Relaxed point defects in Cu7Zn4Ge (P1)

Each is one defect in a periodic cell, named by the atoms that it adds and removes. Nearby atoms may have rearranged, and its site needn't be the most stable one. Unless it was free, the lattice is the bulk crystal's, which may come from another functional.

One interstitial H atom (Cu28Ge4HZn16), relaxed in r2SCAN with the lattice free:
49
Lattice="3.1445 2.7287 6.3195 9.1213 0.074 -0.0675 1.2922 7.6855 -6.3893" pbc="T T T"
Cu 7.39 5.164 -4.284
Zn 5.08 6.411 -4.31
Zn 9.652 6.439 -4.348
Zn 7.301 7.737 -4.264
Zn 2.76 7.684 -4.236
Zn 8.243 3.912 -2.164
Zn 5.92 5.18 -2.193
Zn 10.487 5.22 -2.225
Cu 3.653 6.468 -2.166
Cu 8.207 6.511 -2.199
Cu 5.889 7.779 -2.158
Cu 10.451 7.814 -2.187
Zn 8.184 9.09 -2.16
Cu 1.395 2.554 -2.109
Zn 3.69 3.863 -2.122
Zn 3.622 9.039 -2.128
Cu 9.074 2.708 -0.121
Cu 6.733 3.996 -0.06
Cu 9.042 5.291 -0.084
Ge 6.801 6.624 -0.063
Ge 11.362 6.657 -0.093
Cu 9.023 7.889 -0.072
Cu 6.684 9.182 -0.068
Cu 11.243 9.212 -0.091
Cu 13.54 10.482 -0.139
Cu 4.547 0.044 -0.015
Ge 2.323 1.383 -0.013
Ge 6.839 1.424 -0.04
Cu 4.525 2.663 -0.026
Cu 2.19 3.963 -0.022
Cu 4.48 5.244 -0.049
Cu 4.464 7.842 -0.038
H 9.151 2.584 1.553
Zn 8.21 4.07 2.045
Cu 8.264 6.586 2.04
Cu 3.766 1.326 2.104
Cu 8.267 1.284 2.097
Cu 6.021 2.657 2.083
Cu 10.709 2.704 2.085
Zn 3.738 3.936 2.052
Zn 5.925 5.264 2.094
Zn 10.518 5.301 2.058
Cu 3.689 6.532 2.083
Cu 5.972 7.835 2.066
Cu 11.413 4.052 4.139
Zn 4.563 2.684 4.177
Zn 9.132 2.725 4.171
Cu 6.852 4.003 4.172
Cu 9.095 5.315 4.164
